Relaxed structures from a DFT study of randomly placed Ni vacancies in Ni2Al3 (P-3m1); 3.0 per 100 lattice sites, or 8% of the Ni sites

They can include metastable forms, forms that only their symmetry keeps from distorting, and reference structures, such as a clean host or a free molecule. Many lattices were held, and may come from another functional. Learned potentials proposed many of the starting structures, and made any amorphous part.

A periodic cell (120 Al and 74 Ni atoms), relaxed in PBEsol with the lattice free:
194
Lattice="-5.9933 10.3667 4.8655 11.999 6.9176 0.0016 -1.9913 3.4407 -14.5562" pbc="T T T"
Ni 1.994 5.774 -13.838
Ni 7.985 9.213 -13.842
Al 0.009 4.591 -12.857
Al 6.001 8.057 -12.853
Al -2.06 8.027 -12.838
Al 2.053 8.034 -12.847
Al 3.953 11.474 -12.845
Al 8.06 11.488 -12.844
Al -1.967 5.729 -11.412
Al 2.012 5.736 -11.408
Al 0.011 9.211 -11.418
Al 4.018 9.199 -11.401
Al 8.003 9.198 -11.405
Al 2.003 12.673 -11.403
Al 5.998 12.661 -11.421
Al -3.989 9.222 -11.303
Ni 0.01 4.599 -10.41
Ni -1.951 8.04 -10.43
Ni 1.999 8.069 -10.417
Ni 6.007 8.063 -10.411
Ni -3.999 11.536 -10.406
Ni -0.001 11.497 -10.416
Ni 4.013 11.517 -10.424
Ni 7.995 11.528 -10.421
Ni -1.999 14.971 -10.413
Ni 2.002 14.986 -10.406
Ni 5.99 14.966 -10.422
Al -3.983 6.957 -9.764
Al 0.026 6.898 -9.693
Al 4.001 6.908 -9.696
Al -2.046 10.327 -9.712
Al 2.004 10.369 -9.687
Al 6.008 10.383 -9.679
Al 9.997 10.372 -9.707
Al -3.984 13.834 -9.657
Al -0.004 13.807 -9.724
Al 3.998 13.862 -9.711
Al 5.984 17.233 -9.705
Al -1.959 17.265 -9.683
Al 2.103 17.277 -9.678
Al 4.038 20.658 -9.691
Ni 2.01 5.749 -8.992
Ni -2.008 5.775 -9
Ni -0.019 9.214 -8.983
Ni 4.008 9.213 -8.992
Ni 8.002 9.218 -8.989
Ni -5.964 12.605 -8.986
Ni -1.995 12.64 -8.984
Ni 2.021 12.685 -8.995
Ni 6.008 12.719 -8.987
Ni 0.036 16.115 -8.989
Al 0.002 4.604 -7.992
Al -1.961 8.037 -7.993
Al 1.999 8.068 -7.992
Al 6.005 8.069 -7.989
Al -3.979 11.539 -7.982
Al 0.007 11.518 -7.995
Al 4.014 11.531 -7.998
Al 8.004 11.539 -8
Al 1.968 14.944 -7.985
Al -1.979 14.966 -7.985
Al 6.024 14.97 -8.006
Al 4.014 18.478 -8.039
Al -0.004 2.295 -6.562
Al -1.997 5.74 -6.555
Al 2.002 5.761 -6.558
Al 6.013 5.762 -6.562
Al 4.001 9.222 -6.559
Al 8.007 9.22 -6.552
Al 2.005 12.648 -6.552
Al 6.009 12.659 -6.553
Al 3.995 16.162 -6.565
Al -3.978 9.214 -6.548
Al 0.014 9.217 -6.548
Al -5.999 12.665 -6.547
Al -1.976 12.673 -6.54
Al -0.001 16.131 -6.548
Ni 0.008 4.595 -5.558
Ni 4.005 4.633 -5.562
Ni -1.999 8.058 -5.561
Ni 2.008 8.062 -5.551
Ni 6.008 8.06 -5.554
Ni 10.001 8.058 -5.552
Ni -3.989 11.502 -5.558
Ni 4.005 11.517 -5.557
Ni 8.011 11.518 -5.554
Ni 2.017 14.983 -5.567
Ni 6.003 14.996 -5.584
Ni 4.011 18.429 -5.556
Ni 0.012 11.512 -5.548
Ni -1.984 14.972 -5.539
Al 2.054 3.424 -4.882
Al 4.004 6.923 -4.854
Al 4.011 13.826 -4.854
Al -1.989 3.446 -4.836
Al 0.009 6.9 -4.847
Al 8.002 6.902 -4.831
Al -5.991 10.367 -4.818
Al -1.987 10.363 -4.823
Al 2.006 10.361 -4.826
Al 6.008 10.363 -4.842
Al -3.983 13.811 -4.838
Al 0.014 13.821 -4.847
Al 8 13.826 -4.841
Al 2.01 17.28 -4.824
Ni 0.027 2.303 -4.138
Ni 2.011 5.729 -4.133
Ni 5.988 5.733 -4.143
Ni -1.998 5.755 -4.139
Ni -3.99 9.212 -4.127
Ni 0.006 9.205 -4.135
Ni 4.008 9.216 -4.137
Ni 8.005 9.213 -4.125
Ni -5.988 12.669 -4.129
Ni -1.99 12.664 -4.12
Ni 2.01 12.673 -4.137
Ni 6.009 12.671 -4.143
Ni 0.012 16.125 -4.128
Ni 4.009 16.127 -4.13
Al 0.027 4.609 -3.136
Al 3.984 4.654 -3.133
Al 2.007 8.024 -3.134
Al -1.997 8.058 -3.133
Al 6.02 8.065 -3.131
Al 9.99 8.083 -3.137
Al -3.97 11.523 -3.12
Al -0.007 11.531 -3.126
Al 4.014 11.526 -3.139
Al 8.005 11.494 -3.128
Al -1.984 14.948 -3.119
Al 2.018 14.975 -3.133
Al 6.003 14.978 -3.139
Al 4.006 18.431 -3.128
Al -0.006 2.295 -1.705
Al -1.996 5.754 -1.708
Al 6.022 5.759 -1.708
Al -4.001 9.204 -1.698
Al 0.001 9.208 -1.71
Al 4.005 9.217 -1.715
Al 2.015 12.673 -1.705
Al 6.006 12.678 -1.702
Al 4.008 16.12 -1.691
Al 1.985 5.752 -1.618
Al 8.001 9.201 -1.621
Al -1.994 12.66 -1.608
Ni -0.031 4.588 -0.706
Ni 4.024 4.576 -0.721
Ni 5.972 8.05 -0.702
Ni 10.042 8.017 -0.707
Ni -1.99 8.061 -0.696
Ni 1.997 8.083 -0.706
Ni -4.015 11.495 -0.691
Ni 0.03 11.497 -0.701
Ni 4.018 11.513 -0.705
Ni 8.002 11.543 -0.699
Ni 2.007 14.968 -0.693
Ni 6.003 14.968 -0.698
Al 1.991 3.502 -0.014
Al -3.986 6.921 0
Al 0.044 6.877 -0.012
Al 3.936 6.867 -0.044
Al 7.989 6.977 0.005
Al 6.054 10.334 -0.003
Al 9.937 10.317 -0.026
Al -1.991 10.408 0
Al 2.025 10.371 -0.011
Al -0.044 13.79 -0.02
Al 4.008 13.809 0.018
Al 5.994 17.268 0.013
Ni -0.007 2.318 0.705
Ni -1.985 5.73 0.72
Ni 5.985 5.779 0.706
Ni -3.989 9.222 0.734
Ni 0.003 9.202 0.711
Ni 4.015 9.188 0.705
Ni 6.02 12.645 0.726
Ni 1.979 12.677 0.717
Ni 4.019 16.11 0.741
Al -1.981 8.025 1.712
Al 2.003 8.116 1.713
Al -4.019 11.513 1.718
Al 0.057 11.485 1.715
Al 3.996 11.511 1.703
Al 8.031 11.585 1.726
Al 6.019 14.938 1.735
Al 1.994 14.963 1.716
Al -3.94 9.225 3.151
Al -0.019 9.213 3.156
Al 5.98 12.624 3.199
Al -1.994 12.657 3.153
Al 2.02 12.683 3.156
Al 3.963 16.139 3.153
Ni -4.002 11.505 4.149
Ni 2.031 14.98 4.159

A periodic cell (120 Al and 74 Ni atoms), relaxed in PBEsol with the lattice free:
194
Lattice="3.9822 -6.9094 9.7135 -11.9721 -6.9112 0.0093 5.9871 -10.3555 -9.7129" pbc="T T T"
Al 5.993 -10.364 -9.696
Ni -1.996 -14.955 -8.991
Ni 3.982 -11.51 -8.988
Al -3.984 -16.118 -7.992
Al -2.009 -12.659 -7.995
Al 2.004 -12.656 -7.991
Al 3.997 -9.187 -8.008
Al -4.009 -18.411 -6.556
Al -5.99 -14.968 -6.555
Al 1.994 -15.008 -6.556
Al -0.034 -11.482 -6.554
Al 4.032 -11.476 -6.562
Al -1.994 -14.958 -6.549
Ni -3.99 -16.113 -5.554
Ni 0.015 -16.089 -5.553
Ni -6.008 -12.67 -5.557
Ni -1.967 -12.661 -5.553
Ni 5.961 -12.66 -5.565
Ni 0.03 -9.204 -5.557
Ni 3.967 -9.201 -5.562
Al -1.992 -17.264 -4.865
Al -3.989 -13.813 -4.851
Al 7.975 -13.808 -4.854
Al -5.979 -17.252 -4.828
Al 1.993 -17.277 -4.823
Al 0.043 -13.788 -4.829
Al 3.943 -13.782 -4.845
Al -5.972 -10.356 -4.834
Al 2 -10.432 -4.842
Al -2.003 -10.347 -4.844
Al 0.058 -6.875 -4.823
Al 3.938 -6.877 -4.832
Ni -3.987 -18.418 -4.144
Ni -0.011 -18.421 -4.139
Ni -5.992 -14.953 -4.142
Ni -1.993 -14.963 -4.126
Ni 1.993 -14.974 -4.121
Ni 5.983 -14.96 -4.149
Ni -7.959 -11.5 -4.133
Ni -3.991 -11.511 -4.14
Ni -0.011 -11.505 -4.125
Ni 4.011 -11.498 -4.138
Ni 1.997 -8.085 -4.147
Ni -1.99 -8.047 -4.142
Al 2.014 -12.656 -3.259
Al 2.006 -5.744 -3.219
Al -2 -19.566 -3.138
Al -3.967 -16.109 -3.129
Al -0.031 -16.12 -3.131
Al 4.011 -16.127 -3.143
Al -5.991 -12.656 -3.129
Al -2.009 -12.685 -3.133
Al 5.986 -12.66 -3.147
Al -7.976 -9.218 -3.132
Al -3.991 -9.197 -3.14
Al -0.008 -9.192 -3.14
Al 3.992 -9.207 -3.142
Al -2.002 -5.754 -3.147
Al -2.004 -21.873 -1.702
Al -4.003 -18.429 -1.701
Al 0 -18.418 -1.699
Al 3.987 -18.414 -1.697
Al -5.994 -14.976 -1.713
Al 2.004 -14.998 -1.714
Al 5.983 -14.965 -1.705
Al -3.981 -11.504 -1.705
Al -0.016 -11.486 -1.712
Al 3.999 -11.502 -1.676
Al -5.985 -8.051 -1.704
Al -2.001 -8.06 -1.702
Al 1.986 -8.05 -1.721
Al 0.005 -4.612 -1.719
Al -1.988 -14.967 -1.619
Al -7.993 -11.52 -1.637
Ni -2.008 -19.557 -0.697
Ni 1.992 -19.575 -0.699
Ni -4.027 -16.142 -0.703
Ni 0.033 -16.101 -0.696
Ni 3.98 -16.081 -0.7
Ni 7.974 -16.113 -0.702
Ni -5.958 -12.688 -0.703
Ni 5.957 -12.68 -0.723
Ni -1.965 -12.639 -0.703
Ni -7.982 -9.19 -0.703
Ni -4.003 -9.211 -0.7
Ni 0.022 -9.236 -0.701
Ni 3.957 -9.214 -0.711
Ni -5.983 -5.752 -0.698
Ni -1.999 -5.758 -0.702
Ni 1.971 -5.767 -0.725
Ni 0.006 -2.307 -0.708
Al -3.999 -20.714 0.011
Al -0.012 -20.711 0.011
Al 2.009 -17.284 0.02
Al -2.007 -17.203 -0.007
Al 5.973 -17.247 0.011
Al -3.921 -13.86 -0.026
Al -7.983 -13.751 -0.034
Al -0.016 -13.819 0.003
Al 3.915 -13.718 -0.01
Al -9.922 -10.399 -0.018
Al -6.039 -10.405 -0.02
Al 2.039 -10.448 0.017
Al 5.905 -10.394 -0.031
Al -2.009 -10.342 0.014
Al -7.984 -6.896 0.006
Al -4.001 -6.91 0.025
Al -0.006 -6.925 -0.004
Al -5.983 -3.456 0.003
Al -1.986 -3.456 -0.004
Ni -2.003 -21.873 0.717
Ni -4.031 -18.398 0.732
Ni -0.027 -18.391 0.718
Ni 3.999 -18.429 0.733
Ni -5.992 -14.974 0.709
Ni 1.982 -14.956 0.713
Ni 5.953 -14.92 0.728
Ni -4.008 -11.541 0.712
Ni -0.008 -11.519 0.712
Ni -9.963 -8.09 0.715
Ni -6.002 -8.094 0.716
Ni -2.002 -8.054 0.715
Ni 2.017 -8.061 0.701
Ni -3.988 -4.594 0.733
Ni 0.028 -4.604 0.707
Al -2.003 -19.57 1.711
Al -4.045 -16.127 1.708
Al 0.042 -16.143 1.726
Al 3.975 -16.104 1.708
Al -5.947 -12.708 1.709
Al 1.924 -12.701 1.658
Al 5.969 -12.651 1.708
Al -2.009 -12.62 1.718
Al -7.984 -9.171 1.719
Al -4 -9.223 1.714
Al -0.005 -9.202 1.711
Al 3.99 -9.141 1.699
Al -6.003 -5.768 1.716
Al -1.977 -5.759 1.712
Al 1.966 -5.786 1.699
Al 0.012 -2.311 1.702
Al -2.009 -14.975 3.15
Al 3.961 -11.527 3.124
Al -2.012 -8.053 3.15
Al 1.983 -8.073 3.148
Al -3.953 -18.409 3.165
Al -0.012 -18.433 3.162
Al -5.993 -14.981 3.168
Al 2.011 -14.964 3.163
Al 5.976 -15.012 3.152
Al -7.985 -11.519 3.152
Al -4.002 -11.509 3.16
Al 0.008 -11.508 3.152
Al -5.975 -8.053 3.159
Al -0.007 -4.6 3.151
Ni -4.004 -16.139 4.143
Ni -0.016 -16.109 4.143
Ni -6.001 -12.663 4.137
Ni -2.001 -12.681 4.139
Ni 2.025 -12.666 4.131
Ni 4 -9.255 4.123
Ni -7.985 -9.227 4.141
Ni -0.007 -9.21 4.15
Ni 2.003 -5.753 4.131
Ni -3.999 -9.215 4.156
Ni -2.014 -5.731 4.154
Al 0.004 -13.81 4.847
Al -2.002 -10.37 4.849
Al -0.007 -6.903 4.839
Al 3.987 -6.924 4.848
Al -4.002 -13.825 4.864
Al -5.994 -10.365 4.876
Al 1.978 -10.36 4.855
Al 5.981 -10.431 4.879
Ni -5.992 -14.984 5.57
Ni -2.002 -14.966 5.576
Ni -7.987 -11.522 5.579
Ni -3.998 -11.521 5.573
Ni -0.009 -11.516 5.567
Ni 3.958 -11.497 5.573
Ni -1.994 -8.068 5.567
Ni 1.992 -8.058 5.561
Al -5.998 -12.671 6.57
Al -2 -12.667 6.569
Al -3.992 -9.219 6.576
Al -0.007 -9.208 6.573
Al 3.979 -9.209 6.564
Al 1.994 -5.761 6.562
Al -6.002 -14.968 8.008
Al -4.001 -11.518 8.011
Al -0.008 -11.513 8.014
Al 1.985 -8.059 8.01
Ni -5.999 -12.665 9.015
Ni -0.006 -9.207 9.008

A periodic cell (120 Al and 74 Ni atoms), relaxed in PBEsol with the lattice free:
194
Lattice="3.9942 -6.9182 9.7161 9.981 -3.4674 -9.7203 9.972 10.3737 4.8611" pbc="T T T"
Al 11.95 -2.318 -8.018
Al 9.989 -1.148 -6.567
Ni 7.973 -2.318 -5.603
Ni 11.99 -2.283 -5.57
Al 9.983 -3.443 -4.87
Al 7.99 -0.009 -4.866
Al 13.961 3.375 -4.85
Al 17.974 3.521 -4.871
Al 13.963 -3.488 -4.843
Al 12.03 0.029 -4.826
Al 15.916 0.029 -4.828
Ni 11.953 -4.65 -4.157
Ni 5.993 -1.158 -4.15
Ni 9.982 -1.153 -4.15
Ni 13.971 -1.186 -4.149
Ni 11.944 2.32 -4.135
Ni 16.004 2.331 -4.143
Al 13.966 -5.782 -3.158
Al 8.009 -2.301 -3.153
Al 13.976 1.145 -3.236
Al 15.944 4.584 -3.156
Al 9.974 -5.752 -3.149
Al 11.952 -2.312 -3.146
Al 15.966 -2.323 -3.146
Al 9.959 1.128 -3.145
Al 17.98 1.16 -3.141
Al 19.995 4.569 -3.142
Al 7.974 -4.608 -1.719
Al 11.99 -4.612 -1.721
Al 5.988 -1.153 -1.716
Al 13.969 -1.137 -1.722
Al 7.981 2.312 -1.709
Al 11.993 2.259 -1.722
Al 15.935 2.278 -1.713
Al 17.951 5.75 -1.71
Al 13.999 5.765 -1.703
Al 9.983 -1.146 -1.638
Ni 13.973 -5.777 -0.717
Ni 9.979 -5.743 -0.726
Ni 3.996 -2.308 -0.708
Ni 7.962 -2.315 -0.714
Ni 12.001 -2.324 -0.715
Ni 15.969 -2.316 -0.709
Ni 5.991 1.147 -0.707
Ni 17.935 1.129 -0.71
Ni 9.991 1.206 -0.715
Ni 13.945 1.163 -0.718
Ni 15.952 4.599 -0.724
Ni 19.946 4.631 -0.726
Al 11.934 -6.927 -0.026
Al 15.958 -6.937 -0.001
Al 5.979 -3.475 -0.003
Al 13.985 -3.479 0.001
Al 17.965 -3.46 0
Al 9.979 -3.382 -0.036
Al 11.907 -0.053 -0.01
Al 3.995 -0.004 0.022
Al 8.045 -0.025 -0.028
Al 15.936 -0.011 -0.003
Al 19.957 0.053 -0.023
Al 18.007 3.416 -0.028
Al 21.893 3.415 -0.036
Al 5.999 3.452 -0.005
Al 10.045 3.505 0.009
Al 13.922 3.468 0.027
Al 11.971 6.849 0.023
Al 15.98 6.909 0.029
Ni 13.93 -8.105 0.705
Ni 8.013 -4.614 0.701
Ni 11.947 -4.615 0.7
Ni 15.981 -4.63 0.72
Ni 1.973 -1.155 0.706
Ni 6.018 -1.153 0.707
Ni 13.934 -1.161 0.703
Ni 17.975 -1.136 0.706
Ni 11.964 2.248 0.709
Ni 3.991 2.316 0.725
Ni 8.002 2.287 0.71
Ni 15.991 2.307 0.704
Ni 17.971 5.729 0.71
Ni 9.954 5.779 0.714
Ni 13.989 5.765 0.711
Al 11.969 4.599 1.627
Al 11.969 -9.219 1.683
Al 13.952 -5.783 1.696
Al 17.962 -5.782 1.711
Al 9.984 -5.73 1.7
Al 3.992 -2.31 1.71
Al 7.951 -2.329 1.706
Al 12.001 -2.342 1.706
Al 15.957 -2.299 1.702
Al 19.967 -2.287 1.714
Al 6.006 1.146 1.704
Al 13.97 1.137 1.701
Al 17.946 1.136 1.716
Al 21.967 1.113 1.722
Al 9.974 1.194 1.712
Al 7.988 4.598 1.715
Al 15.973 4.592 1.706
Al 13.972 8.061 1.712
Al 7.978 -4.62 3.147
Al 11.991 -4.624 3.15
Al 15.926 -4.598 3.144
Al 9.977 -1.153 3.147
Al 17.953 -1.181 3.15
Al 2.015 -1.133 3.148
Al 3.993 2.257 3.149
Al 11.987 2.324 3.145
Al 15.95 2.299 3.144
Al 9.987 5.749 3.147
Al 13.955 5.738 3.14
Al 11.985 9.217 3.144
Al 9.969 -8.072 3.151
Al 13.979 -1.162 3.152
Al 5.972 -1.144 3.151
Al 7.969 2.316 3.158
Al 6.018 5.779 3.151
Al 19.952 2.294 3.297
Ni 5.993 -5.77 4.145
Ni 9.98 -5.777 4.131
Ni 14.002 -5.771 4.147
Ni 19.916 -2.352 4.141
Ni 3.983 -2.316 4.147
Ni 7.986 -2.299 4.135
Ni 11.965 -2.298 4.133
Ni 15.984 -2.341 4.144
Ni 9.982 1.143 4.136
Ni 13.968 1.146 4.148
Ni 17.954 1.132 4.135
Ni 21.959 1.157 4.133
Ni 11.973 4.604 4.143
Ni 15.969 4.596 4.149
Ni 5.977 1.178 4.151
Ni 7.95 4.615 4.158
Ni 10.005 8.051 4.151
Al 9.974 -3.464 4.848
Al 15.966 -0.022 4.84
Al 20.009 -0.012 4.838
Al 18.004 3.433 4.846
Al 7.984 -6.932 4.867
Al 5.982 -3.461 4.853
Al 13.953 -3.457 4.855
Al 7.977 0.006 4.862
Al 11.976 -0.001 4.878
Al 9.966 3.465 4.853
Al 13.969 3.453 4.87
Al 11.983 6.901 4.857
Ni 3.963 -4.614 5.563
Ni 7.983 -4.617 5.563
Ni 11.968 -4.619 5.564
Ni 5.991 -1.156 5.567
Ni 9.974 -1.154 5.572
Ni 13.976 -1.164 5.58
Ni 17.996 -1.151 5.576
Ni 7.976 2.307 5.57
Ni 11.964 2.304 5.569
Ni 15.993 2.298 5.569
Ni 9.959 5.781 5.577
Ni 13.964 5.755 5.567
Al 5.982 -5.769 6.566
Al 9.981 -5.771 6.566
Al 7.988 -2.308 6.568
Al 11.956 -2.313 6.561
Al 15.972 -2.299 6.564
Al 17.943 1.129 6.551
Al 9.971 1.153 6.571
Al 13.98 1.16 6.565
Al 11.943 4.613 6.572
Al 15.971 4.605 6.564
Al 4.008 -4.606 8.003
Al 7.986 -4.615 8.01
Al 5.993 -1.164 8.009
Al 9.985 -1.153 8.013
Al 13.927 -1.126 8.006
Al 7.976 2.306 8.003
Al 11.98 2.29 8.012
Al 15.966 2.296 8.01
Al 13.971 5.755 8
Al 9.975 5.755 8.095
Ni 5.993 -5.769 9.007
Ni 7.987 -2.309 9.007
Ni 12.001 -2.309 9.011
Ni 13.982 1.125 9.014
Ni 17.958 1.122 8.994
Ni 9.971 1.158 9.017
Ni 11.994 4.595 9.011
Al 11.953 0.013 9.744
Al 13.979 3.439 9.718
Ni 9.967 -1.166 10.442
Ni 11.953 2.331 10.438
Ni 15.968 2.286 10.425
Al 13.947 1.165 11.44
Al 11.967 2.288 12.958
Al 13.928 3.418 14.533
